Relaxed structures from a DFT study of the etch step *Ga + *OH + HF(g) → *Ga-F + H2O(g) (HF turning OH into H2O) on GaN(0001), with OH on three in four of the top Ga atoms and H2O on the rest

They can include metastable forms and reference structures, such as a clean host or a free molecule. Learned potentials proposed many of the starting structures, and made any amorphous part.

A slab (FGa48H25N48O12), relaxed in r2SCAN+rVV10 with the first 57 atoms held:
134
Lattice="11.0056 0 0 -5.5028 9.5311 0 0 0 27.5" pbc="T T F"
H 1.828 0.011 6
H -0.904 1.588 6.001
H 1.827 3.166 6.001
H 7.331 3.188 6
H 4.599 4.765 6.001
H 7.33 6.343 6
H 1.828 6.365 6.001
H -0.904 7.942 6.001
H 1.828 9.52 6.001
N 7.339 0.003 7.021
N 4.586 1.588 6.954
N 10.085 1.588 7.021
N 1.836 3.18 7.021
N 7.339 3.174 7.02
N -0.917 4.766 6.954
N 4.582 4.765 7.021
N -3.667 6.357 7.02
N 1.836 6.351 7.021
N -0.921 7.942 7.021
N 4.586 7.943 6.954
N -3.667 9.528 7.02
Ga 3.708 0.068 7.604
Ga 0.917 1.588 7.64
Ga 6.341 1.589 7.604
Ga 3.708 3.109 7.604
Ga -1.795 3.245 7.604
Ga 0.839 4.766 7.604
Ga 6.42 4.765 7.64
Ga -1.795 6.286 7.604
Ga 3.708 6.422 7.604
Ga 0.917 7.943 7.641
Ga 6.342 7.943 7.604
Ga 3.708 9.463 7.603
N 3.668 0 9.56
N 9.171 0 9.56
N 0.917 1.589 9.56
N 6.42 1.589 9.56
N -1.834 3.177 9.56
N 3.668 3.177 9.56
N 0.917 4.766 9.56
N 6.42 4.766 9.56
N -1.834 6.354 9.56
N 3.668 6.354 9.56
N -4.586 7.943 9.56
N 0.917 7.943 9.56
Ga 1.834 0 10.198
Ga 7.337 0 10.198
Ga -0.917 1.589 10.198
Ga 4.586 1.589 10.198
Ga 1.834 3.177 10.198
Ga 7.337 3.177 10.198
Ga -0.917 4.766 10.198
Ga 4.586 4.766 10.198
Ga -3.669 6.354 10.198
Ga 1.834 6.354 10.198
Ga -0.917 7.943 10.198
Ga 4.586 7.943 10.198
N -0.91 1.594 12.129
N 4.587 1.596 12.147
N 1.832 3.179 12.147
N 7.335 3.166 12.143
N 4.594 4.769 12.142
N 1.83 6.35 12.145
N 7.341 6.345 12.141
N -0.912 7.939 12.144
N 4.581 7.953 12.13
N -3.665 9.528 12.126
N 1.821 9.525 12.146
N -0.92 4.776 12.153
Ga 3.671 0.001 12.781
Ga 9.165 0.015 12.768
Ga 0.922 1.575 12.779
Ga 6.415 1.582 12.814
Ga -1.832 3.176 12.782
Ga 3.67 3.183 12.784
Ga 0.911 4.765 12.804
Ga 6.432 4.756 12.793
Ga -1.838 6.365 12.817
Ga 3.67 6.364 12.766
Ga 0.915 7.933 12.814
Ga 6.42 7.94 12.763
N 3.671 0.008 14.703
N 9.167 0.029 14.699
N 0.936 1.564 14.709
N -1.828 3.171 14.712
N 3.666 3.207 14.746
N 6.435 4.739 14.735
N 3.687 6.379 14.704
N 6.411 7.939 14.689
N 6.409 1.571 14.78
N 0.909 4.758 14.775
N -1.849 6.373 14.783
N 0.92 7.913 14.762
Ga 1.826 3.157 15.321
Ga 4.604 4.789 15.3
Ga 4.593 7.976 15.278
Ga -0.896 1.599 15.358
Ga 4.562 1.589 15.383
Ga 7.359 3.153 15.394
Ga -0.94 4.759 15.365
Ga 1.867 6.343 15.404
Ga 7.306 6.355 15.391
Ga -0.92 7.976 15.41
Ga -3.653 9.504 15.367
Ga 1.844 9.51 15.384
O -0.567 1.57 17.17
O 4.273 1.735 17.199
O 1.902 2.821 17.227
O 7.703 3.176 17.194
O -1.021 4.659 17.216
O 4.659 5.044 17.205
O 2.324 6.148 17.166
O 6.888 6.315 17.187
O 4.479 8.25 17.211
O -0.937 8.386 17.2
O -3.728 9.239 17.182
O 2.18 9.329 17.194
H 2.768 2.313 17.407
H 3.795 5.524 17.431
H 5.489 5.622 17.383
H 3.524 8.636 17.357
H 1.107 2.274 17.467
H -1.883 4.279 17.494
H -4.071 7.224 17.527
H -2.831 9.023 17.488
H 5.096 8.968 17.471
H 4.429 0.864 17.598
H 9.679 1.92 17.654
H 1.432 8.94 17.664
H 6.929 3.097 17.76
H 1.589 6.118 17.806
H -0.663 7.657 17.791
H -0.513 5.499 17.982
F 0.012 6.273 18.546

A slab (FGa48H25N48O12), relaxed in r2SCAN+rVV10 with the first 57 atoms held:
134
Lattice="11.0056 0 0 -5.5028 9.5311 0 0 0 27.5" pbc="T T F"
H 1.828 0.011 6
H -0.904 1.588 6.001
H 1.827 3.166 6.001
H 7.331 3.188 6
H 4.599 4.765 6.001
H 7.33 6.343 6
H 1.828 6.365 6.001
H -0.904 7.942 6.001
H 1.828 9.52 6.001
N 7.339 0.003 7.021
N 4.586 1.588 6.954
N 10.085 1.588 7.021
N 1.836 3.18 7.021
N 7.339 3.174 7.02
N -0.917 4.766 6.954
N 4.582 4.765 7.021
N -3.667 6.357 7.02
N 1.836 6.351 7.021
N -0.921 7.942 7.021
N 4.586 7.943 6.954
N -3.667 9.528 7.02
Ga 3.708 0.068 7.604
Ga 0.917 1.588 7.64
Ga 6.341 1.589 7.604
Ga 3.708 3.109 7.604
Ga -1.795 3.245 7.604
Ga 0.839 4.766 7.604
Ga 6.42 4.765 7.64
Ga -1.795 6.286 7.604
Ga 3.708 6.422 7.604
Ga 0.917 7.943 7.641
Ga 6.342 7.943 7.604
Ga 3.708 9.463 7.603
N 3.668 0 9.56
N 9.171 0 9.56
N 0.917 1.589 9.56
N 6.42 1.589 9.56
N -1.834 3.177 9.56
N 3.668 3.177 9.56
N 0.917 4.766 9.56
N 6.42 4.766 9.56
N -1.834 6.354 9.56
N 3.668 6.354 9.56
N -4.586 7.943 9.56
N 0.917 7.943 9.56
Ga 1.834 0 10.198
Ga 7.337 0 10.198
Ga -0.917 1.589 10.198
Ga 4.586 1.589 10.198
Ga 1.834 3.177 10.198
Ga 7.337 3.177 10.198
Ga -0.917 4.766 10.198
Ga 4.586 4.766 10.198
Ga -3.669 6.354 10.198
Ga 1.834 6.354 10.198
Ga -0.917 7.943 10.198
Ga 4.586 7.943 10.198
N -0.911 1.595 12.129
N 1.833 3.179 12.148
N 7.332 3.162 12.14
N 4.59 4.768 12.139
N -3.662 6.342 12.136
N 1.827 6.354 12.147
N -0.91 7.943 12.146
N 4.585 7.952 12.132
N -3.668 9.527 12.128
N 1.823 9.526 12.149
N 4.586 1.593 12.15
N -0.916 4.774 12.15
Ga 3.666 0 12.788
Ga 9.167 0.015 12.77
Ga 0.919 1.578 12.778
Ga 6.415 1.58 12.821
Ga -1.836 3.179 12.778
Ga 3.671 3.18 12.787
Ga 0.913 4.767 12.804
Ga 6.429 4.754 12.783
Ga -1.834 6.365 12.807
Ga 3.668 6.365 12.762
Ga -4.58 7.934 12.765
Ga 0.916 7.939 12.823
N 3.655 0.004 14.715
N 9.176 0.028 14.701
N 0.93 1.571 14.707
N 9.167 3.178 14.707
N 6.431 4.738 14.717
N 3.684 6.38 14.699
N 6.424 7.922 14.694
N 6.406 1.568 14.789
N 3.668 3.205 14.75
N 0.913 4.761 14.777
N -1.84 6.371 14.762
N 0.922 7.924 14.778
Ga 1.827 3.158 15.323
Ga 4.606 4.791 15.29
Ga 4.598 7.974 15.27
Ga -0.902 1.606 15.36
Ga 4.556 1.583 15.394
Ga 7.349 3.156 15.389
Ga -0.941 4.76 15.355
Ga 1.867 6.35 15.404
Ga 7.324 6.346 15.381
Ga -0.927 7.97 15.413
Ga -3.671 9.511 15.368
Ga 1.858 9.513 15.411
O -0.604 1.714 17.162
O 4.237 1.681 17.208
O 1.906 2.843 17.23
O 7.618 3.268 17.209
O -1.07 4.764 17.205
O 4.63 5.074 17.196
O 2.334 6.187 17.17
O 6.978 6.299 17.196
O 4.71 8.23 17.184
O -1.006 8.352 17.2
O -3.937 9.369 17.189
O 2.27 9.455 17.204
H 2.76 2.307 17.406
H 3.759 5.569 17.406
H 5.447 5.635 17.389
H 5.58 8.738 17.369
H 3.906 8.755 17.444
H 1.099 2.322 17.485
H -1.749 4.143 17.523
H 4.294 0.772 17.556
H 9.585 1.901 17.641
H 7.501 5.594 17.6
H -3.28 8.761 17.56
H 6.946 2.817 17.732
H 1.567 9.065 17.736
H 1.613 6.144 17.823
H -0.686 7.657 17.801
H -0.474 5.543 18.058
F 0.052 6.253 18.63

A slab (FGa48H25N48O12), relaxed in r2SCAN+rVV10 with the first 57 atoms held:
134
Lattice="11.0056 0 0 -5.5028 9.5311 0 0 0 27.5" pbc="T T F"
H 1.828 0.011 6
H -0.904 1.588 6.001
H 1.827 3.166 6.001
H 7.331 3.188 6
H 4.599 4.765 6.001
H 7.33 6.343 6
H 1.828 6.365 6.001
H -0.904 7.942 6.001
H 1.828 9.52 6.001
N 7.339 0.003 7.021
N 4.586 1.588 6.954
N 10.085 1.588 7.021
N 1.836 3.18 7.021
N 7.339 3.174 7.02
N -0.917 4.766 6.954
N 4.582 4.765 7.021
N -3.667 6.357 7.02
N 1.836 6.351 7.021
N -0.921 7.942 7.021
N 4.586 7.943 6.954
N -3.667 9.528 7.02
Ga 3.708 0.068 7.604
Ga 0.917 1.588 7.64
Ga 6.341 1.589 7.604
Ga 3.708 3.109 7.604
Ga -1.795 3.245 7.604
Ga 0.839 4.766 7.604
Ga 6.42 4.765 7.64
Ga -1.795 6.286 7.604
Ga 3.708 6.422 7.604
Ga 0.917 7.943 7.641
Ga 6.342 7.943 7.604
Ga 3.708 9.463 7.603
N 3.668 0 9.56
N 9.171 0 9.56
N 0.917 1.589 9.56
N 6.42 1.589 9.56
N -1.834 3.177 9.56
N 3.668 3.177 9.56
N 0.917 4.766 9.56
N 6.42 4.766 9.56
N -1.834 6.354 9.56
N 3.668 6.354 9.56
N -4.586 7.943 9.56
N 0.917 7.943 9.56
Ga 1.834 0 10.198
Ga 7.337 0 10.198
Ga -0.917 1.589 10.198
Ga 4.586 1.589 10.198
Ga 1.834 3.177 10.198
Ga 7.337 3.177 10.198
Ga -0.917 4.766 10.198
Ga 4.586 4.766 10.198
Ga -3.669 6.354 10.198
Ga 1.834 6.354 10.198
Ga -0.917 7.943 10.198
Ga 4.586 7.943 10.198
N -0.909 1.596 12.132
N 4.587 1.587 12.145
N 1.836 3.175 12.142
N 7.33 3.16 12.136
N -0.923 4.774 12.146
N 4.592 4.774 12.133
N -3.659 6.348 12.139
N 1.827 6.357 12.141
N 4.587 7.953 12.14
N -3.673 9.528 12.135
N -0.913 7.943 12.152
N 1.826 9.522 12.151
Ga 3.662 0.001 12.792
Ga 9.169 0.019 12.777
Ga 0.92 1.582 12.788
Ga 6.414 1.577 12.818
Ga 3.678 3.182 12.77
Ga 9.165 3.178 12.78
Ga 0.912 4.766 12.781
Ga 6.432 4.756 12.776
Ga -1.832 6.363 12.817
Ga 3.664 6.364 12.762
Ga -4.578 7.933 12.778
Ga 0.914 7.936 12.825
N 3.644 0.009 14.722
N 9.181 0.037 14.715
N 0.933 1.585 14.732
N 3.683 3.209 14.716
N 9.158 3.179 14.704
N 6.432 4.746 14.699
N 0.911 4.76 14.729
N 3.672 6.377 14.705
N 6.425 7.921 14.721
N 6.403 1.56 14.781
N -1.835 6.368 14.785
N 0.917 7.915 14.785
Ga 1.839 3.177 15.294
Ga -0.935 4.752 15.347
Ga 4.615 4.79 15.28
Ga 4.589 7.97 15.265
Ga -0.909 1.627 15.379
Ga 4.558 1.594 15.387
Ga 7.334 3.165 15.401
Ga 1.853 6.331 15.397
Ga 7.327 6.334 15.394
Ga -0.933 7.981 15.426
Ga -3.676 9.519 15.387
Ga 1.851 9.513 15.403
O 4.137 1.743 17.177
O -0.846 1.935 17.188
O 2.087 3.197 17.211
O 7.29 3.37 17.199
O -0.94 4.661 17.205
O 4.717 5.105 17.179
O 2.226 5.943 17.174
O 7.018 6.206 17.216
O 4.596 8.196 17.194
O -1.047 8.401 17.201
O 2.235 9.357 17.198
O -4.093 9.459 17.197
H 5.614 5.604 17.348
H 2.947 2.621 17.38
H 3.929 5.643 17.446
H 3.759 8.71 17.426
H 5.445 8.707 17.401
H -0.905 3.713 17.474
H 2.212 4.148 17.456
H 7.483 5.412 17.54
H 4.178 0.864 17.589
H -0.048 1.553 17.579
H 7.753 2.662 17.663
H -3.428 8.945 17.677
H 1.48 9.096 17.736
H 1.509 6.186 17.801
H -0.748 7.697 17.806
H -0.447 5.477 17.954
F 0.023 6.311 18.537

A slab (FGa48H23N48O11), relaxed in r2SCAN+rVV10 with the first 57 atoms held:
131
Lattice="11.0056 0 0 -5.5028 9.5311 0 0 0 27.5" pbc="T T F"
H 1.828 0.011 6
H -0.904 1.588 6.001
H 1.827 3.166 6.001
H 7.331 3.188 6
H 4.599 4.765 6.001
H 7.33 6.343 6
H 1.828 6.365 6.001
H -0.904 7.942 6.001
H 1.828 9.52 6.001
N 7.339 0.003 7.021
N 4.586 1.588 6.954
N 10.085 1.588 7.021
N 1.836 3.18 7.021
N 7.339 3.174 7.02
N -0.917 4.766 6.954
N 4.582 4.765 7.021
N -3.667 6.357 7.02
N 1.836 6.351 7.021
N -0.921 7.942 7.021
N 4.586 7.943 6.954
N -3.667 9.528 7.02
Ga 3.708 0.068 7.604
Ga 0.917 1.588 7.64
Ga 6.341 1.589 7.604
Ga 3.708 3.109 7.604
Ga -1.795 3.245 7.604
Ga 0.839 4.766 7.604
Ga 6.42 4.765 7.64
Ga -1.795 6.286 7.604
Ga 3.708 6.422 7.604
Ga 0.917 7.943 7.641
Ga 6.342 7.943 7.604
Ga 3.708 9.463 7.603
N 3.668 0 9.56
N 9.171 0 9.56
N 0.917 1.589 9.56
N 6.42 1.589 9.56
N -1.834 3.177 9.56
N 3.668 3.177 9.56
N 0.917 4.766 9.56
N 6.42 4.766 9.56
N -1.834 6.354 9.56
N 3.668 6.354 9.56
N -4.586 7.943 9.56
N 0.917 7.943 9.56
Ga 1.834 0 10.198
Ga 7.337 0 10.198
Ga -0.917 1.589 10.198
Ga 4.586 1.589 10.198
Ga 1.834 3.177 10.198
Ga 7.337 3.177 10.198
Ga -0.917 4.766 10.198
Ga 4.586 4.766 10.198
Ga -3.669 6.354 10.198
Ga 1.834 6.354 10.198
Ga -0.917 7.943 10.198
Ga 4.586 7.943 10.198
N -0.914 1.604 12.131
N 4.584 1.591 12.146
N 1.836 3.174 12.142
N 7.334 3.163 12.142
N -0.917 4.772 12.147
N 4.588 4.771 12.142
N 7.34 6.342 12.134
N 1.827 6.359 12.148
N -0.907 7.943 12.149
N 4.586 7.953 12.134
N -3.669 9.524 12.129
N 1.826 9.522 12.149
Ga 9.17 0.021 12.771
Ga 0.918 1.576 12.777
Ga 6.414 1.576 12.812
Ga -1.838 3.185 12.793
Ga 3.672 3.179 12.783
Ga 0.916 4.764 12.787
Ga 6.429 4.753 12.782
Ga -1.836 6.362 12.797
Ga 3.666 6.369 12.767
Ga 0.917 7.941 12.837
Ga 6.425 7.932 12.769
Ga -1.837 9.53 12.789
N 3.654 0.001 14.717
N 9.186 0.042 14.699
N 0.928 1.569 14.704
N -1.843 3.198 14.738
N 3.672 3.203 14.747
N 6.426 4.739 14.718
N 0.922 4.752 14.742
N -1.846 6.366 14.743
N 3.679 6.389 14.711
N 6.425 7.916 14.703
N 6.4 1.564 14.765
N 0.925 7.929 14.809
Ga 1.83 3.157 15.306
Ga -0.921 4.782 15.349
Ga 4.601 4.794 15.282
Ga 4.598 7.985 15.269
Ga 7.362 0.001 15.423
Ga -0.9 1.624 15.375
Ga 4.56 1.579 15.388
Ga 7.335 3.154 15.395
Ga 1.856 6.331 15.405
Ga 7.33 6.34 15.379
Ga -0.938 7.959 15.413
Ga -3.672 9.511 15.37
F -0.796 5.048 17.131
O 4.247 1.678 17.203
O -0.587 1.889 17.17
O 1.881 2.879 17.222
O 7.493 3.037 17.219
O 4.687 5.052 17.196
O 2.273 6.066 17.178
O 7.002 6.241 17.201
O -1.209 8.235 17.201
O 4.648 8.269 17.185
O -3.98 9.398 17.186
O 2.255 9.486 17.219
H 2.701 2.32 17.417
H 1.031 2.388 17.442
H 3.831 5.523 17.443
H 5.529 5.596 17.385
H 3.835 8.814 17.418
H 5.517 8.764 17.383
H 4.323 0.784 17.576
H 7.699 0.851 17.581
H -1.289 2.42 17.572
H 7.625 5.636 17.626
H -3.31 8.805 17.562
H 6.634 2.991 17.659
H 1.555 5.673 17.687
H -0.909 7.501 17.748

A slab (FGa48H23N48O11), relaxed in r2SCAN+rVV10 with the first 57 atoms held:
131
Lattice="11.0056 0 0 -5.5028 9.5311 0 0 0 27.5" pbc="T T F"
H 1.828 0.011 6
H -0.904 1.588 6.001
H 1.827 3.166 6.001
H 7.331 3.188 6
H 4.599 4.765 6.001
H 7.33 6.343 6
H 1.828 6.365 6.001
H -0.904 7.942 6.001
H 1.828 9.52 6.001
N 7.339 0.003 7.021
N 4.586 1.588 6.954
N 10.085 1.588 7.021
N 1.836 3.18 7.021
N 7.339 3.174 7.02
N -0.917 4.766 6.954
N 4.582 4.765 7.021
N -3.667 6.357 7.02
N 1.836 6.351 7.021
N -0.921 7.942 7.021
N 4.586 7.943 6.954
N -3.667 9.528 7.02
Ga 3.708 0.068 7.604
Ga 0.917 1.588 7.64
Ga 6.341 1.589 7.604
Ga 3.708 3.109 7.604
Ga -1.795 3.245 7.604
Ga 0.839 4.766 7.604
Ga 6.42 4.765 7.64
Ga -1.795 6.286 7.604
Ga 3.708 6.422 7.604
Ga 0.917 7.943 7.641
Ga 6.342 7.943 7.604
Ga 3.708 9.463 7.603
N 3.668 0 9.56
N 9.171 0 9.56
N 0.917 1.589 9.56
N 6.42 1.589 9.56
N -1.834 3.177 9.56
N 3.668 3.177 9.56
N 0.917 4.766 9.56
N 6.42 4.766 9.56
N -1.834 6.354 9.56
N 3.668 6.354 9.56
N -4.586 7.943 9.56
N 0.917 7.943 9.56
Ga 1.834 0 10.198
Ga 7.337 0 10.198
Ga -0.917 1.589 10.198
Ga 4.586 1.589 10.198
Ga 1.834 3.177 10.198
Ga 7.337 3.177 10.198
Ga -0.917 4.766 10.198
Ga 4.586 4.766 10.198
Ga -3.669 6.354 10.198
Ga 1.834 6.354 10.198
Ga -0.917 7.943 10.198
Ga 4.586 7.943 10.198
N -0.914 1.602 12.132
N 4.584 1.592 12.146
N 7.335 3.163 12.14
N 4.589 4.768 12.14
N 7.339 6.34 12.132
N 1.825 6.357 12.149
N -0.91 7.944 12.144
N 4.586 7.954 12.133
N -3.669 9.526 12.13
N 1.828 9.523 12.146
N 1.834 3.18 12.151
N -0.912 4.77 12.152
Ga 3.666 -0.001 12.786
Ga 9.171 0.02 12.774
Ga 0.917 1.578 12.778
Ga 6.414 1.576 12.808
Ga -1.838 3.183 12.794
Ga 3.671 3.18 12.786
Ga 0.917 4.77 12.811
Ga 6.429 4.751 12.783
Ga -1.836 6.361 12.792
Ga 3.667 6.367 12.76
Ga -4.58 7.93 12.767
Ga 0.915 7.943 12.827
N 3.654 0.003 14.716
N 9.185 0.038 14.707
N 0.927 1.571 14.707
N 9.16 3.193 14.734
N 6.426 4.735 14.719
N -1.847 6.366 14.73
N 3.678 6.383 14.696
N 6.428 7.914 14.699
N 6.402 1.561 14.758
N 3.673 3.202 14.753
N 0.926 4.768 14.79
N 0.914 7.939 14.787
Ga 1.831 3.156 15.318
Ga 4.601 4.798 15.282
Ga 4.599 7.976 15.268
Ga -0.902 1.624 15.379
Ga 4.566 1.578 15.385
Ga 7.334 3.15 15.401
Ga -0.936 4.781 15.363
Ga 7.334 6.336 15.377
Ga 1.857 6.368 15.419
Ga -0.943 7.955 15.402
Ga -3.67 9.51 15.359
Ga 1.855 9.53 15.412
F -1.057 4.987 17.143
O 4.281 1.669 17.206
O -0.592 1.873 17.176
O 1.899 2.873 17.227
O 7.439 2.982 17.221
O 4.653 5.115 17.193
O 7.006 6.22 17.197
O 2.275 6.315 17.209
O -1.201 8.181 17.2
O 4.746 8.278 17.177
O -3.948 9.381 17.185
O 2.212 9.377 17.218
H 5.652 8.759 17.347
H 2.715 2.318 17.43
H 5.529 5.612 17.376
H 3.841 5.661 17.429
H 3.97 8.837 17.438
H 1.052 2.392 17.464
H -3.263 8.794 17.547
H 7.613 0.71 17.642
H 4.354 0.777 17.584
H -1.28 2.425 17.575
H 6.566 2.903 17.626
H 7.641 5.615 17.606
H 2.048 7.137 17.664
H -1.001 7.382 17.703

A slab (FGa48H23N48O11), relaxed in r2SCAN+rVV10 with the first 57 atoms held:
131
Lattice="11.0056 0 0 -5.5028 9.5311 0 0 0 27.5" pbc="T T F"
H 1.83 0.01 6
H -0.9 1.59 6
H 1.83 3.17 6
H 7.33 3.19 6
H 4.6 4.77 6
H 7.33 6.34 6
H 1.83 6.37 6
H -0.9 7.94 6
H 1.83 9.52 6
N 7.34 0 7.02
N 4.59 1.59 6.95
N 10.08 1.59 7.02
N 1.84 3.18 7.02
N 7.34 3.17 7.02
N -0.92 4.77 6.95
N 4.58 4.77 7.02
N -3.67 6.36 7.02
N 1.84 6.35 7.02
N -0.92 7.94 7.02
N 4.59 7.94 6.95
N -3.67 9.53 7.02
Ga 3.71 0.07 7.6
Ga 0.92 1.59 7.64
Ga 6.34 1.59 7.6
Ga 3.71 3.11 7.6
Ga -1.79 3.24 7.6
Ga 0.84 4.77 7.6
Ga 6.42 4.77 7.64
Ga -1.8 6.29 7.6
Ga 3.71 6.42 7.6
Ga 0.92 7.94 7.64
Ga 6.34 7.94 7.6
Ga 3.71 9.46 7.6
N 3.67 0 9.56
N 9.17 0 9.56
N 0.92 1.59 9.56
N 6.42 1.59 9.56
N -1.83 3.18 9.56
N 3.67 3.18 9.56
N 0.92 4.77 9.56
N 6.42 4.77 9.56
N -1.83 6.35 9.56
N 3.67 6.35 9.56
N 0.92 7.94 9.56
N 6.416 7.94 9.56
Ga 1.83 0 10.2
Ga 7.34 0 10.2
Ga 4.59 1.59 10.2
Ga 10.086 1.59 10.2
Ga 1.83 3.18 10.2
Ga 7.34 3.18 10.2
Ga -0.92 4.77 10.2
Ga 4.59 4.77 10.2
Ga 1.83 6.35 10.2
Ga 7.336 6.35 10.2
Ga -0.92 7.94 10.2
Ga 4.59 7.94 10.2
N -0.913 1.602 12.134
N 1.836 3.172 12.144
N 7.335 3.163 12.145
N -0.916 4.775 12.146
N 4.587 4.771 12.143
N 7.339 6.341 12.135
N 1.829 6.356 12.144
N -0.912 7.942 12.147
N 4.585 7.956 12.139
N -3.667 9.524 12.132
N 4.589 1.591 12.154
N 1.826 9.527 12.153
Ga 9.169 0.023 12.779
Ga 0.919 1.575 12.78
Ga 6.417 1.58 12.826
Ga -1.834 3.188 12.792
Ga 3.673 3.179 12.786
Ga 0.918 4.764 12.786
Ga 6.427 4.753 12.784
Ga -1.839 6.361 12.801
Ga 3.665 6.369 12.769
Ga -4.58 7.931 12.773
Ga 0.915 7.938 12.82
Ga -1.836 9.529 12.793
N 9.182 0.048 14.715
N 0.931 1.565 14.709
N -1.834 3.205 14.73
N 6.42 4.736 14.713
N 0.927 4.751 14.735
N -1.854 6.363 14.749
N 3.675 6.39 14.714
N 6.424 7.916 14.706
N -1.844 9.528 14.725
N 6.409 1.566 14.795
N 3.673 3.199 14.752
N 0.917 7.92 14.773
Ga 1.83 3.157 15.305
Ga 4.599 4.793 15.287
Ga 4.597 7.984 15.274
Ga -0.898 1.632 15.377
Ga 4.559 1.579 15.401
Ga 7.345 3.162 15.405
Ga -0.915 4.784 15.353
Ga 1.849 6.336 15.397
Ga 7.317 6.333 15.388
Ga -0.934 7.948 15.403
Ga -3.669 9.507 15.374
Ga 1.856 9.508 15.409
F -0.711 5.093 17.122
O 4.212 1.664 17.21
O -0.597 1.882 17.171
O 1.848 2.894 17.223
O 7.575 3.284 17.213
O 4.63 5.076 17.199
O 2.21 6.11 17.192
O 7.006 6.214 17.208
O -1.021 8.193 17.218
O 4.666 8.245 17.192
O -3.972 9.378 17.193
O 2.241 9.364 17.203
H 2.655 2.326 17.431
H 0.984 2.418 17.44
H 3.771 5.548 17.431
H 5.46 5.627 17.394
H 3.84 8.758 17.435
H 5.527 8.754 17.391
H 7.452 5.413 17.535
H 4.278 0.775 17.591
H -1.344 2.349 17.575
H 1.495 5.639 17.639
H -3.332 8.763 17.581
H 6.913 2.795 17.714
H -0.977 7.347 17.682
H 1.561 8.879 17.687

A slab (FGa48H23N48O11), relaxed in r2SCAN+rVV10 with the first 57 atoms held:
131
Lattice="11.0056 0 0 -5.5028 9.5311 0 0 0 27.5" pbc="T T F"
H 1.828 0.011 6
H -0.904 1.588 6.001
H 1.827 3.166 6.001
H 7.331 3.188 6
H 4.599 4.765 6.001
H 7.33 6.343 6
H 1.828 6.365 6.001
H -0.904 7.942 6.001
H 1.828 9.52 6.001
N 7.339 0.003 7.021
N 4.586 1.588 6.954
N 10.085 1.588 7.021
N 1.836 3.18 7.021
N 7.339 3.174 7.02
N -0.917 4.766 6.954
N 4.582 4.765 7.021
N -3.667 6.357 7.02
N 1.836 6.351 7.021
N -0.921 7.942 7.021
N 4.586 7.943 6.954
N -3.667 9.528 7.02
Ga 3.708 0.068 7.604
Ga 0.917 1.588 7.64
Ga 6.341 1.589 7.604
Ga 3.708 3.109 7.604
Ga -1.795 3.245 7.604
Ga 0.839 4.766 7.604
Ga 6.42 4.765 7.64
Ga -1.795 6.286 7.604
Ga 3.708 6.422 7.604
Ga 0.917 7.943 7.641
Ga 6.342 7.943 7.604
Ga 3.708 9.463 7.603
N 3.668 0 9.56
N 9.171 0 9.56
N 0.917 1.589 9.56
N 6.42 1.589 9.56
N -1.834 3.177 9.56
N 3.668 3.177 9.56
N 0.917 4.766 9.56
N 6.42 4.766 9.56
N -1.834 6.354 9.56
N 3.668 6.354 9.56
N -4.586 7.943 9.56
N 0.917 7.943 9.56
Ga 1.834 0 10.198
Ga 7.337 0 10.198
Ga -0.917 1.589 10.198
Ga 4.586 1.589 10.198
Ga 1.834 3.177 10.198
Ga 7.337 3.177 10.198
Ga -0.917 4.766 10.198
Ga 4.586 4.766 10.198
Ga -3.669 6.354 10.198
Ga 1.834 6.354 10.198
Ga -0.917 7.943 10.198
Ga 4.586 7.943 10.198
N -0.912 1.6 12.133
N 1.838 3.174 12.142
N 7.336 3.166 12.143
N -0.917 4.774 12.142
N 4.586 4.77 12.141
N 7.34 6.343 12.134
N 1.828 6.356 12.142
N -0.914 7.94 12.146
N 4.585 7.952 12.136
N -3.667 9.525 12.131
N 1.823 9.528 12.149
N 4.589 1.59 12.153
Ga 9.166 0.016 12.766
Ga 0.923 1.578 12.773
Ga 6.418 1.585 12.823
Ga -1.833 3.19 12.789
Ga 3.673 3.179 12.786
Ga 0.913 4.763 12.789
Ga 6.426 4.756 12.784
Ga -1.838 6.356 12.809
Ga 3.664 6.366 12.767
Ga -4.579 7.932 12.771
Ga 0.912 7.938 12.817
Ga -1.835 9.527 12.792
N 9.174 0.033 14.703
N 0.932 1.571 14.708
N -1.831 3.195 14.726
N 6.418 4.741 14.714
N 0.921 4.751 14.734
N 3.673 6.386 14.712
N 6.422 7.923 14.705
N -1.846 9.528 14.725
N 6.414 1.574 14.794
N 3.674 3.198 14.751
N -1.853 6.354 14.755
N 0.914 7.924 14.769
Ga -0.906 1.617 15.314
Ga 1.828 3.164 15.311
Ga 4.599 4.791 15.295
Ga 4.596 7.977 15.271
Ga 4.566 1.579 15.388
Ga 7.345 3.176 15.41
Ga -0.919 4.771 15.411
Ga 1.843 6.335 15.388
Ga 7.316 6.338 15.394
Ga -0.938 7.943 15.402
Ga -3.673 9.51 15.374
Ga 1.849 9.51 15.399
F -0.693 1.772 17.103
O 4.197 1.635 17.202
O 1.983 2.836 17.217
O 7.46 3.455 17.208
O -0.673 5.009 17.208
O 4.548 5.076 17.204
O 2.158 6.112 17.19
O 6.954 6.259 17.203
O -1.017 8.191 17.217
O 4.631 8.266 17.188
O -3.996 9.404 17.195
O 2.231 9.441 17.201
H 2.874 2.288 17.354
H 3.669 5.539 17.411
H 5.351 5.638 17.424
H 3.807 8.794 17.417
H 5.489 8.773 17.386
H 1.232 2.281 17.506
H 7.338 5.43 17.541
H 4.238 0.742 17.578
H 1.413 5.647 17.602
H -3.388 8.762 17.591
H 7.618 2.645 17.705
H -1.219 4.394 17.713
H -0.964 7.339 17.671
H 1.546 8.981 17.7
